Relaxed structures from a DFT study of the P vacancy at the coherent twin boundary on (111) in GaP (F-43m); a rotation twin

They can include metastable forms, forms that only their symmetry keeps from distorting, and reference structures, such as a clean host or a free molecule. Many lattices were held, and may come from another functional. Learned potentials proposed many of the starting structures, and made any amorphous part.

A periodic cell with the fault and a point defect at one site (144 Ga and 143 P atoms, charge +1), relaxed in r2SCAN:
287
Lattice="11.5961 -6.695 0 0 13.3901 0 0 0 37.8991" pbc="T T T"
P 9.658 -3.346 2.359
P 3.858 0 2.36
P 7.724 0.001 2.353
P 11.59 0.007 2.361
P 1.925 3.349 2.359
P 5.786 3.346 2.362
P 9.656 3.35 2.36
P 3.859 6.696 2.353
P 7.725 6.695 2.359
P 11.59 6.696 2.358
P 1.927 10.045 2.36
P 5.796 10.041 2.361
Ga 11.59 -4.463 3.141
Ga 5.793 -1.115 3.139
Ga 9.657 -1.113 3.138
Ga 3.852 2.229 3.15
Ga 7.722 2.232 3.139
Ga 11.59 2.24 3.149
Ga 1.926 5.583 3.138
Ga 5.79 5.58 3.138
Ga 9.658 5.581 3.142
Ga 3.86 8.927 3.139
Ga 7.73 8.925 3.148
Ga 1.925 12.276 3.142
P 11.587 -4.458 5.52
P 5.792 -1.115 5.511
P 9.654 -1.109 5.51
P 3.847 2.229 5.53
P 7.717 2.233 5.511
P 11.587 2.245 5.529
P 1.924 5.586 5.51
P 5.785 5.581 5.51
P 9.652 5.581 5.52
P 3.86 8.928 5.511
P 7.73 8.926 5.528
P 1.924 12.277 5.521
Ga 7.726 -2.227 6.297
Ga 11.587 -2.221 6.291
Ga 1.908 1.111 6.311
Ga 5.787 1.115 6.297
Ga 9.651 1.122 6.296
Ga 3.852 4.468 6.296
Ga 7.715 4.463 6.291
Ga 11.586 4.483 6.311
Ga 1.926 7.817 6.297
Ga 5.791 7.81 6.297
Ga 9.668 7.806 6.307
Ga 3.862 11.158 6.291
P 7.722 -2.227 8.667
P 11.585 -2.219 8.66
P 1.912 1.116 8.712
P 5.786 1.117 8.668
P 9.65 1.121 8.667
P 3.853 4.468 8.667
P 7.713 4.464 8.66
P 11.585 4.478 8.712
P 1.924 7.817 8.668
P 5.788 7.812 8.667
P 9.656 7.813 8.707
P 3.861 11.158 8.66
Ga 9.658 -3.33 9.456
Ga 3.861 -0.006 9.453
Ga 7.72 0.003 9.459
Ga 11.585 0.011 9.455
Ga 5.782 3.348 9.455
Ga 9.64 3.35 9.453
Ga 1.917 3.365 9.453
Ga 3.855 6.699 9.459
Ga 7.712 6.688 9.456
Ga 11.579 6.703 9.499
Ga 1.934 10.046 9.454
Ga 5.793 10.043 9.456
P 9.688 -3.37 11.831
P 5.797 -3.347 11.835
P 3.828 -0.012 11.829
P 7.725 -0.001 11.838
P 11.59 0.012 11.835
P 1.897 3.338 11.829
P 5.785 3.347 11.835
P 9.654 3.383 11.829
P 3.861 6.702 11.837
P 7.762 6.686 11.83
P 1.923 10.083 11.83
Ga 9.72 -5.612 12.596
Ga 3.869 -2.233 12.645
Ga 7.735 -2.245 12.636
Ga 11.586 -2.216 12.643
Ga 1.916 1.119 12.622
Ga 5.78 1.119 12.636
Ga 9.662 1.129 12.637
Ga 3.854 4.458 12.636
Ga 7.713 4.464 12.642
Ga 11.583 4.484 12.619
Ga 1.921 7.827 12.637
Ga 5.81 7.814 12.636
P 9.691 -5.594 14.958
P 3.867 -2.232 15
P 7.736 -2.23 14.992
P 11.594 -2.224 14.999
P 1.904 1.104 14.974
P 5.792 1.112 14.992
P 9.658 1.124 14.992
P 3.856 4.466 14.992
P 7.724 4.463 14.998
P 11.593 4.496 14.972
P 1.934 7.82 14.992
P 5.801 7.808 14.992
Ga 7.739 -4.466 15.762
Ga 11.591 -4.454 15.79
Ga 1.937 -1.118 15.791
Ga 5.8 -1.118 15.791
Ga 9.663 -1.109 15.791
Ga 3.86 2.233 15.768
Ga 7.724 2.233 15.79
Ga 11.594 2.238 15.769
Ga 1.929 5.586 15.79
Ga 5.794 5.578 15.79
Ga 9.654 5.581 15.79
Ga 3.87 8.927 15.791
P 7.745 -4.469 18.13
P 1.934 -1.115 18.147
P 5.804 -1.117 18.149
P 9.666 -1.112 18.149
P 0.002 2.232 18.146
P 3.858 2.227 18.134
P 7.73 2.23 18.149
P 1.936 5.584 18.149
P 5.798 5.578 18.148
P 9.666 5.58 18.146
P 0.003 8.938 18.135
P 3.872 8.925 18.149
Ga 5.81 -3.352 18.934
Ga 9.668 -3.345 18.939
Ga 0.002 0.001 18.941
Ga 3.869 -0.002 18.939
Ga 7.734 0 18.945
Ga 5.794 3.345 18.935
Ga 9.664 3.348 18.938
Ga 1.934 3.35 18.938
Ga 0.003 6.702 18.936
Ga 3.869 6.695 18.946
Ga 7.733 6.694 18.938
Ga 1.939 10.043 18.939
P 5.809 -3.351 21.297
P 9.669 -3.348 21.3
P 0.005 -0.001 21.301
P 3.871 -0.001 21.3
P 7.737 -0.001 21.305
P 1.938 3.347 21.299
P 5.8 3.344 21.298
P 9.669 3.347 21.3
P 0.006 6.699 21.298
P 3.871 6.694 21.306
P 7.736 6.694 21.3
P 1.938 10.042 21.3
Ga 9.669 -5.58 22.094
Ga 3.874 -2.234 22.09
Ga 7.738 -2.233 22.096
Ga 1.939 1.115 22.093
Ga 5.803 1.114 22.095
Ga 9.669 1.116 22.095
Ga 0.006 4.465 22.09
Ga 3.87 4.462 22.095
Ga 7.734 4.462 22.09
Ga 1.939 7.811 22.096
Ga 5.805 7.81 22.095
Ga 0.005 11.157 22.094
P 9.671 -5.582 24.457
P 3.874 -2.235 24.454
P 7.738 -2.234 24.458
P 1.94 1.113 24.456
P 5.805 1.114 24.458
P 9.671 1.114 24.458
P 0.007 4.462 24.455
P 3.872 4.46 24.458
P 7.737 4.461 24.454
P 1.94 7.809 24.458
P 5.806 7.809 24.458
P 0.007 11.156 24.456
Ga 7.739 -4.466 25.249
Ga 1.941 -1.119 25.246
Ga 5.805 -1.118 25.248
Ga 9.671 -1.118 25.248
Ga 0.007 2.23 25.247
Ga 3.872 2.229 25.249
Ga 7.738 2.23 25.248
Ga 1.94 5.577 25.248
Ga 5.805 5.577 25.248
Ga 9.669 5.576 25.246
Ga 0.007 8.925 25.249
Ga 3.873 8.924 25.248
P 7.74 -4.466 27.613
P 1.942 -1.118 27.611
P 5.807 -1.119 27.612
P 9.672 -1.119 27.612
P 0.009 2.229 27.611
P 3.873 2.229 27.613
P 7.739 2.229 27.612
P 1.941 5.577 27.612
P 5.807 5.576 27.612
P 9.672 5.576 27.611
P 0.009 8.925 27.613
P 3.874 8.924 27.612
Ga 5.806 -3.35 28.408
Ga 9.672 -3.35 28.408
Ga 0.008 -0.003 28.406
Ga 3.874 -0.003 28.407
Ga 7.739 -0.002 28.407
Ga 1.941 3.345 28.407
Ga 5.806 3.345 28.407
Ga 9.672 3.345 28.407
Ga 0.008 6.693 28.408
Ga 3.874 6.692 28.407
Ga 7.74 6.692 28.407
Ga 1.942 10.041 28.407
P 5.804 -3.351 30.786
P 9.67 -3.351 30.786
P 0.006 -0.004 30.785
P 3.872 -0.004 30.785
P 7.738 -0.003 30.785
P 1.939 3.344 30.786
P 5.804 3.344 30.786
P 9.67 3.344 30.785
P 0.006 6.692 30.786
P 3.872 6.691 30.786
P 7.738 6.691 30.785
P 1.94 10.039 30.786
Ga 7.737 -4.467 31.575
Ga 1.939 -1.119 31.576
Ga 5.805 -1.119 31.575
Ga 9.669 -1.119 31.575
Ga 0.006 2.229 31.576
Ga 3.871 2.228 31.575
Ga 7.737 2.229 31.575
Ga 1.939 5.576 31.575
Ga 5.805 5.576 31.575
Ga 9.669 5.576 31.576
Ga 0.006 8.924 31.575
Ga 3.871 8.923 31.576
P 5.801 -1.119 33.943
P 9.666 -1.119 33.943
P 0.002 2.229 33.943
P 3.868 2.228 33.942
P 7.732 2.228 33.943
P 1.935 5.576 33.943
P 5.8 5.576 33.943
P 9.665 5.576 33.943
P 0.002 8.924 33.942
P 3.868 8.924 33.943
P 7.733 8.923 33.942
P 1.935 12.271 33.943
Ga 7.733 -2.235 34.728
Ga 1.935 1.113 34.728
Ga 5.799 1.112 34.728
Ga 9.665 1.114 34.728
Ga 0.002 4.461 34.73
Ga 3.867 4.46 34.728
Ga 7.732 4.46 34.73
Ga 1.935 7.809 34.728
Ga 5.801 7.808 34.728
Ga 9.665 7.808 34.728
Ga 0.002 11.155 34.729
Ga 3.868 11.155 34.73
P 7.729 -2.233 37.099
P 11.594 -2.23 37.102
P 1.93 1.115 37.099
P 5.794 1.114 37.099
P 9.661 1.116 37.099
P 3.862 4.462 37.099
P 7.726 4.461 37.102
P 11.594 4.462 37.1
P 1.93 7.811 37.099
P 5.797 7.809 37.099
P 9.661 7.81 37.099
P 3.865 11.157 37.102
Ga 9.661 -3.349 37.884
Ga 3.861 -0.001 37.885
Ga 7.728 -0.001 37.881
Ga 11.593 0.003 37.887
Ga 1.929 3.346 37.885
Ga 5.792 3.345 37.887
Ga 9.66 3.348 37.885
Ga 3.862 6.694 37.881
Ga 7.729 6.694 37.885
Ga 11.593 6.694 37.883
Ga 1.93 10.043 37.885
Ga 5.798 10.04 37.886

A periodic cell with the fault and a point defect at one site (144 Ga and 143 P atoms, charge +1), relaxed in r2SCAN:
287
Lattice="11.5961 -6.695 0 0 13.3901 0 0 0 37.8991" pbc="T T T"
P 9.661 -3.353 2.362
P 3.867 -0.007 2.356
P 7.733 -0.007 2.356
P 11.595 -0.003 2.357
P 1.932 3.345 2.356
P 5.798 3.342 2.363
P 9.66 3.34 2.356
P 3.865 6.693 2.356
P 7.727 6.688 2.356
P 11.592 6.688 2.356
P 1.932 10.036 2.363
P 5.8 10.035 2.356
Ga 5.802 -1.124 3.138
Ga 9.666 -1.119 3.145
Ga 0.003 2.224 3.125
Ga 3.861 2.224 3.125
Ga 7.73 2.222 3.145
Ga 11.592 2.228 3.145
Ga 1.932 5.58 3.137
Ga 5.794 5.576 3.145
Ga 9.656 5.57 3.137
Ga 3.868 8.923 3.145
Ga 7.73 8.917 3.145
Ga 1.932 12.273 3.125
P 11.577 -4.459 5.525
P 5.802 -1.124 5.508
P 9.665 -1.122 5.518
P 3.883 2.236 5.525
P 7.729 2.223 5.518
P 11.594 2.228 5.517
P 1.932 5.579 5.508
P 5.795 5.573 5.517
P 9.658 5.57 5.507
P 3.866 8.923 5.518
P 7.731 8.918 5.517
P 1.932 12.247 5.525
Ga 1.933 1.11 6.091
Ga 3.883 -2.24 6.309
Ga 7.734 -2.24 6.302
Ga 5.81 1.095 6.309
Ga 9.663 1.11 6.309
Ga 0.006 4.475 6.308
Ga 3.858 4.475 6.308
Ga 7.727 4.456 6.302
Ga 11.577 4.455 6.308
Ga 1.932 7.809 6.301
Ga 5.797 7.805 6.309
Ga 9.651 7.79 6.308
P 9.718 -5.579 8.669
P 3.833 -2.191 8.669
P 7.723 -2.232 8.664
P 5.742 1.116 8.669
P 9.663 1.11 8.673
P 0.023 4.409 8.668
P 3.843 4.409 8.669
P 7.738 4.463 8.664
P 1.933 7.798 8.664
P 5.797 7.808 8.674
P 0.031 11.198 8.668
Ga 5.784 -3.331 9.472
Ga 9.657 -3.348 9.462
Ga 0.094 0.049 9.472
Ga 7.705 -0.003 9.472
Ga 3.767 0.052 9.471
Ga 1.933 3.24 9.474
Ga 5.805 3.347 9.463
Ga 9.677 3.362 9.471
Ga 0.011 6.669 9.472
Ga 3.855 6.669 9.472
Ga 7.754 6.692 9.471
Ga 1.933 10.03 9.462
P 9.654 -3.346 11.833
P 0.021 0.009 11.833
P 3.841 0.01 11.833
P 7.722 0 11.839
P 1.932 3.318 11.835
P 5.807 3.35 11.834
P 9.669 3.349 11.839
P 0 6.683 11.839
P 3.864 6.683 11.84
P 7.737 6.695 11.839
P 1.932 10.029 11.833
P 5.79 10.044 11.84
Ga 9.666 -5.572 12.626
Ga 7.723 -2.231 12.636
Ga 11.588 -2.244 12.627
Ga 5.793 1.122 12.626
Ga 9.662 1.112 12.629
Ga 3.871 4.452 12.627
Ga 7.738 4.465 12.636
Ga 1.932 7.799 12.636
Ga 5.797 7.808 12.629
Ga 0.01 11.153 12.626
Ga 3.853 11.154 12.626
Ga 1.931 1.112 12.685
P 9.668 -5.581 14.988
P 3.862 -2.228 14.988
P 7.729 -2.233 14.994
P 1.931 1.114 15.028
P 5.792 1.114 14.988
P 9.663 1.114 14.989
P 0.002 4.458 14.988
P 3.862 4.458 14.989
P 7.731 4.463 14.994
P 1.932 7.809 14.994
P 5.797 7.81 14.989
P 0.001 11.162 14.988
Ga 11.59 -4.461 15.797
Ga 5.796 -1.116 15.785
Ga 9.664 -1.117 15.782
Ga 3.869 2.233 15.797
Ga 7.729 2.229 15.781
Ga 11.595 2.232 15.781
Ga 1.932 5.577 15.784
Ga 5.796 5.578 15.781
Ga 9.663 5.579 15.784
Ga 3.865 8.927 15.781
Ga 7.731 8.924 15.781
Ga 1.932 12.267 15.797
P 7.731 -4.462 18.144
P 5.797 -1.114 18.146
P 9.664 -1.114 18.144
P 7.73 2.233 18.144
P 1.933 5.581 18.146
P 5.797 5.581 18.144
P 9.664 5.581 18.146
P 0 8.929 18.144
P 3.865 8.93 18.144
P 11.594 -4.46 18.155
P 1.933 -1.117 18.156
P 3.867 2.235 18.155
Ga 5.798 -3.346 18.937
Ga 9.661 -3.344 18.942
Ga -0.001 0.001 18.942
Ga 3.866 0.001 18.942
Ga 7.731 0.002 18.937
Ga 9.663 3.349 18.936
Ga 1.933 3.351 18.942
Ga 5.8 3.351 18.941
Ga 0 6.697 18.937
Ga 3.865 6.698 18.937
Ga 7.73 6.697 18.936
Ga 1.932 10.041 18.942
P 5.8 -3.342 21.301
P 9.664 -3.342 21.304
P 0.001 0.005 21.305
P 3.867 0.005 21.305
P 7.732 0.005 21.301
P 1.934 3.353 21.305
P 5.8 3.354 21.304
P 9.664 3.353 21.301
P 0.001 6.701 21.301
P 3.867 6.701 21.301
P 7.732 6.7 21.3
P 1.934 10.046 21.304
Ga 9.663 -5.574 22.093
Ga 3.867 -2.227 22.093
Ga 7.731 -2.226 22.093
Ga 1.934 1.121 22.094
Ga 5.8 1.121 22.093
Ga 9.664 1.121 22.092
Ga 0.001 4.469 22.093
Ga 3.867 4.47 22.093
Ga 7.733 4.469 22.093
Ga 1.934 7.815 22.093
Ga 5.799 7.816 22.092
Ga 0.001 11.163 22.093
P 9.664 -5.572 24.458
P 3.867 -2.225 24.458
P 7.732 -2.224 24.458
P 1.934 1.123 24.459
P 5.8 1.123 24.458
P 9.665 1.123 24.457
P 0.001 4.471 24.458
P 3.867 4.471 24.458
P 7.732 4.471 24.458
P 1.934 7.817 24.458
P 5.799 7.818 24.457
P 0.001 11.165 24.458
Ga 7.732 -4.456 25.246
Ga 1.934 -1.109 25.247
Ga 5.799 -1.109 25.247
Ga 9.664 -1.109 25.246
Ga 0.001 2.239 25.247
Ga 3.867 2.239 25.247
Ga 7.732 2.239 25.246
Ga 1.934 5.586 25.247
Ga 5.799 5.587 25.246
Ga 9.665 5.586 25.247
Ga 0.001 8.934 25.247
Ga 3.867 8.933 25.246
P 7.732 -4.457 27.612
P 1.934 -1.11 27.613
P 5.799 -1.11 27.613
P 9.664 -1.11 27.612
P 0.001 2.238 27.613
P 3.866 2.238 27.613
P 7.732 2.238 27.612
P 1.934 5.585 27.613
P 5.799 5.585 27.612
P 9.664 5.586 27.613
P 0.001 8.933 27.613
P 3.866 8.933 27.612
Ga 5.799 -3.342 28.405
Ga 9.664 -3.342 28.404
Ga 0.001 0.006 28.406
Ga 3.866 0.006 28.405
Ga 7.731 0.006 28.405
Ga 1.933 3.353 28.405
Ga 5.799 3.353 28.405
Ga 9.664 3.354 28.405
Ga 0.001 6.701 28.405
Ga 3.866 6.701 28.405
Ga 7.731 6.701 28.405
Ga 1.933 10.048 28.404
P 5.799 -3.343 30.786
P 9.664 -3.343 30.785
P 0.001 0.004 30.787
P 3.866 0.004 30.786
P 7.731 0.004 30.786
P 1.933 3.352 30.786
P 5.799 3.352 30.786
P 9.664 3.352 30.786
P 0.001 6.699 30.786
P 3.866 6.699 30.786
P 7.731 6.699 30.786
P 1.933 10.047 30.785
Ga 7.732 -4.459 31.573
Ga 1.934 -1.112 31.573
Ga 5.799 -1.112 31.574
Ga 9.664 -1.112 31.572
Ga 0.001 2.236 31.573
Ga 3.866 2.236 31.573
Ga 7.731 2.236 31.573
Ga 1.934 5.584 31.574
Ga 5.799 5.583 31.572
Ga 9.664 5.583 31.573
Ga 0.001 8.931 31.573
Ga 3.866 8.931 31.572
P 7.731 -4.463 33.942
P 1.933 -1.116 33.943
P 5.799 -1.116 33.944
P 9.664 -1.116 33.942
P 0 2.232 33.943
P 3.866 2.232 33.943
P 7.731 2.232 33.942
P 1.933 5.58 33.944
P 5.798 5.579 33.942
P 9.663 5.579 33.944
P 0 8.927 33.942
P 3.865 8.927 33.942
Ga 9.663 -5.579 34.726
Ga 3.865 -2.231 34.726
Ga 7.732 -2.232 34.727
Ga 1.933 1.116 34.725
Ga 5.799 1.116 34.726
Ga 9.663 1.116 34.725
Ga 0 4.463 34.726
Ga 3.865 4.464 34.726
Ga 7.73 4.463 34.727
Ga 1.933 7.813 34.727
Ga 5.798 7.811 34.725
Ga 0 11.158 34.726
P 7.732 -2.235 37.1
P 1.932 1.113 37.098
P 5.798 1.113 37.1
P 9.663 1.113 37.097
P -0.001 4.462 37.1
P 3.865 4.462 37.1
P 7.729 4.46 37.1
P 11.595 4.46 37.1
P 1.932 7.81 37.101
P 5.797 7.808 37.097
P 9.662 7.808 37.1
P 3.865 11.155 37.1
Ga 9.665 -3.351 37.883
Ga 3.865 -0.003 37.878
Ga 7.732 -0.003 37.882
Ga 1.932 3.345 37.877
Ga 5.795 3.344 37.884
Ga 9.661 3.343 37.882
Ga -0.001 6.694 37.883
Ga 3.865 6.694 37.882
Ga 7.728 6.692 37.881
Ga 1.932 10.042 37.884
Ga 5.799 10.038 37.882
Ga -0.001 13.387 37.878

A periodic cell with the fault and a point defect at one site (144 Ga and 143 P atoms, charge +1), relaxed in r2SCAN:
287
Lattice="11.5961 -6.695 0 0 13.3901 0 0 0 37.8991" pbc="T T T"
P 9.664 -3.35 2.356
P 3.866 -0.003 2.356
P 7.732 -0.004 2.358
P 1.933 3.345 2.357
P 5.798 3.345 2.357
P 9.662 3.344 2.358
P 0 6.694 2.358
P 3.865 6.694 2.358
P 7.729 6.691 2.358
P 1.933 10.04 2.356
P 5.799 10.04 2.358
P 0 13.387 2.357
Ga 5.798 -1.118 3.142
Ga 9.665 -1.12 3.144
Ga 0 2.229 3.141
Ga 3.865 2.229 3.142
Ga 7.729 2.227 3.144
Ga 1.933 5.576 3.142
Ga 5.796 5.576 3.144
Ga 9.663 5.577 3.142
Ga 0 8.926 3.143
Ga 3.865 8.926 3.144
Ga 7.733 8.923 3.143
Ga 1.933 12.271 3.141
P 5.797 -1.118 5.515
P 9.667 -1.12 5.517
P -0.001 2.229 5.515
P 3.864 2.229 5.515
P 7.726 2.227 5.518
P 11.595 2.234 5.516
P 1.932 5.578 5.515
P 5.792 5.575 5.518
P 9.662 5.577 5.514
P 3.865 8.929 5.517
P 7.733 8.922 5.516
P 1.932 12.272 5.514
Ga 3.864 -2.228 6.304
Ga 7.732 -2.234 6.295
Ga 1.932 1.114 6.292
Ga 5.792 1.11 6.305
Ga 9.662 1.114 6.295
Ga 0.005 4.458 6.305
Ga 3.858 4.458 6.305
Ga 7.729 4.461 6.295
Ga 11.595 4.466 6.303
Ga 1.932 7.811 6.295
Ga 5.797 7.809 6.295
Ga 9.666 7.806 6.303
P 9.669 -5.583 8.68
P 3.862 -2.223 8.682
P 7.729 -2.233 8.665
P 1.93 1.114 8.667
P 5.786 1.11 8.682
P 9.661 1.114 8.666
P 0.006 4.455 8.682
P 3.855 4.455 8.683
P 7.729 4.462 8.665
P 11.595 4.469 8.679
P 1.931 7.81 8.666
P 5.795 7.809 8.666
Ga 9.66 -3.348 9.455
Ga 0.013 0.007 9.478
Ga 3.844 0.009 9.484
Ga 7.728 -0.002 9.453
Ga 11.595 -0.002 9.453
Ga 1.93 3.324 9.486
Ga 5.797 3.347 9.454
Ga 9.661 3.346 9.452
Ga 3.862 6.693 9.453
Ga 7.729 6.694 9.452
Ga 1.931 10.04 9.456
Ga 5.796 10.042 9.453
P 5.796 -3.348 11.836
P 9.661 -3.348 11.838
P 7.727 -0.003 11.837
P 11.595 -0.001 11.837
P 5.797 3.348 11.837
P 9.659 3.345 11.835
P 3.86 6.693 11.837
P 7.726 6.693 11.836
P 1.93 10.042 11.839
P 0.019 0.011 11.885
P 3.829 0.017 11.896
P 1.929 3.305 11.898
Ga 3.865 -2.232 12.615
Ga 7.729 -2.234 12.62
Ga 5.794 1.115 12.609
Ga 9.66 1.114 12.62
Ga 0 4.463 12.614
Ga 3.861 4.46 12.609
Ga 7.729 4.463 12.62
Ga 11.589 4.46 12.613
Ga 1.929 7.811 12.62
Ga 5.794 7.81 12.62
Ga 9.657 7.808 12.612
Ga 1.916 1.102 12.819
P 3.858 -2.199 14.98
P 7.733 -2.232 14.988
P 5.794 1.099 14.978
P 9.67 1.114 14.987
P 0.023 4.446 14.98
P 3.847 4.468 14.978
P 7.726 4.463 14.988
P 11.593 4.489 14.979
P 1.932 7.816 14.988
P 5.795 7.82 14.987
P 9.678 7.796 14.978
Ga 1.922 -1.087 15.742
Ga 7.738 -4.457 15.788
Ga 11.592 -4.473 15.755
Ga 5.802 -1.125 15.794
Ga 9.666 -1.126 15.788
Ga 7.736 2.236 15.79
Ga 3.958 2.285 15.805
Ga 1.927 5.59 15.795
Ga 5.803 5.584 15.79
Ga 9.655 5.575 15.791
Ga 0.009 8.936 15.788
Ga 3.855 8.939 15.788
P 7.736 -4.467 18.145
P 1.933 -1.077 18.105
P 9.672 -1.114 18.145
P 0.03 2.215 18.112
P 3.844 2.221 18.139
P 7.731 2.228 18.147
P 11.594 2.241 18.145
P 5.794 5.584 18.147
P 9.661 5.579 18.149
P 3.869 8.937 18.145
P 5.805 -1.117 18.15
P 1.934 5.589 18.151
Ga 5.804 -3.347 18.945
Ga 9.67 -3.349 18.917
Ga 3.872 -0.009 18.94
Ga 7.736 -0.002 18.945
Ga 1.928 3.362 18.941
Ga 5.804 3.353 18.93
Ga 9.661 3.35 18.946
Ga 0.002 6.704 18.945
Ga 3.865 6.704 18.945
Ga 7.731 6.694 18.945
Ga 11.592 6.692 18.94
Ga 1.933 10.055 18.914
P 9.676 -3.352 21.284
P 5.801 -3.346 21.303
P 0.002 0.003 21.298
P 3.864 0.003 21.298
P 7.734 0 21.303
P 1.933 3.349 21.298
P 5.79 3.346 21.293
P 9.662 3.349 21.304
P 0.001 6.701 21.303
P 3.865 6.702 21.303
P 7.729 6.696 21.304
P 1.933 10.06 21.282
Ga 9.664 -5.578 22.093
Ga 3.867 -2.229 22.093
Ga 7.739 -2.234 22.088
Ga 1.933 1.118 22.095
Ga 5.799 1.115 22.093
Ga 9.664 1.119 22.099
Ga 0.001 4.468 22.093
Ga 3.863 4.468 22.093
Ga 7.727 4.464 22.092
Ga 1.933 7.823 22.087
Ga 5.799 7.813 22.099
Ga -0.001 11.162 22.093
P 9.664 -5.578 24.454
P 3.865 -2.23 24.454
P 7.735 -2.233 24.451
P 1.932 1.117 24.455
P 5.797 1.117 24.454
P 9.663 1.117 24.459
P 0 4.465 24.454
P 3.864 4.465 24.454
P 7.727 4.463 24.454
P 1.933 7.818 24.45
P 5.798 7.812 24.459
P 0 11.161 24.454
Ga 7.732 -4.463 25.249
Ga 1.933 -1.115 25.249
Ga 5.8 -1.116 25.244
Ga 9.664 -1.115 25.249
Ga 0 2.233 25.249
Ga 3.865 2.233 25.248
Ga 7.73 2.232 25.25
Ga 1.932 5.584 25.244
Ga 5.797 5.58 25.249
Ga 9.662 5.579 25.245
Ga 0 8.93 25.249
Ga 3.865 8.929 25.249
P 7.731 -4.464 27.611
P 1.932 -1.116 27.61
P 5.798 -1.117 27.607
P 9.663 -1.117 27.611
P 0 2.231 27.61
P 3.865 2.231 27.61
P 7.73 2.231 27.611
P 1.932 5.58 27.607
P 5.797 5.578 27.611
P 9.662 5.578 27.608
P 0 8.927 27.611
P 3.864 8.927 27.611
Ga 5.798 -3.348 28.407
Ga 9.663 -3.348 28.408
Ga 3.865 -0.001 28.406
Ga 7.73 -0.001 28.407
Ga 1.932 3.348 28.406
Ga 5.797 3.347 28.409
Ga 9.663 3.347 28.407
Ga -0.001 6.695 28.407
Ga 3.864 6.695 28.407
Ga 7.73 6.694 28.407
Ga 11.595 6.694 28.407
Ga 1.932 10.042 28.408
P 9.663 -3.349 30.784
P 3.865 -0.002 30.783
P 7.73 -0.002 30.783
P 1.932 3.346 30.783
P 5.797 3.346 30.784
P 9.663 3.346 30.783
P 0 6.693 30.783
P 3.865 6.694 30.783
P 7.73 6.693 30.783
P 1.932 10.041 30.784
P 5.798 10.041 30.784
P -0.001 13.388 30.783
Ga 5.798 -1.117 31.576
Ga 9.663 -1.117 31.576
Ga 0 2.23 31.575
Ga 3.865 2.23 31.576
Ga 7.731 2.23 31.576
Ga 1.933 5.578 31.576
Ga 5.798 5.578 31.576
Ga 9.663 5.577 31.576
Ga 0 8.925 31.576
Ga 3.865 8.925 31.576
Ga 7.73 8.925 31.576
Ga 1.933 12.273 31.576
P 5.798 -1.118 33.941
P 9.663 -1.118 33.941
P 0 2.23 33.941
P 3.865 2.23 33.941
P 7.731 2.23 33.941
P 1.932 5.577 33.941
P 5.798 5.577 33.941
P 9.663 5.577 33.941
P 0 8.924 33.941
P 3.865 8.925 33.941
P 7.73 8.925 33.941
P 1.932 12.272 33.941
Ga 7.731 -2.234 34.729
Ga 1.933 1.114 34.729
Ga 5.798 1.114 34.73
Ga 9.663 1.114 34.73
Ga 0 4.461 34.729
Ga 3.865 4.462 34.73
Ga 7.731 4.461 34.729
Ga 1.933 7.809 34.729
Ga 5.798 7.809 34.73
Ga 9.663 7.809 34.73
Ga 0 11.156 34.73
Ga 3.865 11.156 34.73
P 7.731 -2.233 37.098
P 1.933 1.114 37.098
P 5.799 1.114 37.098
P 9.663 1.114 37.099
P 0 4.462 37.098
P 3.865 4.462 37.099
P 7.731 4.462 37.098
P 1.933 7.809 37.098
P 5.798 7.809 37.099
P 9.663 7.809 37.098
P 0 11.157 37.098
P 3.866 11.157 37.098
Ga 9.664 -3.349 37.885
Ga 3.866 -0.001 37.885
Ga 7.731 -0.002 37.886
Ga 1.933 3.346 37.885
Ga 5.798 3.346 37.885
Ga 9.663 3.346 37.886
Ga 0 6.694 37.886
Ga 3.865 6.694 37.886
Ga 7.73 6.693 37.886
Ga 1.933 10.041 37.885
Ga 5.799 10.041 37.886
Ga 0 13.388 37.885
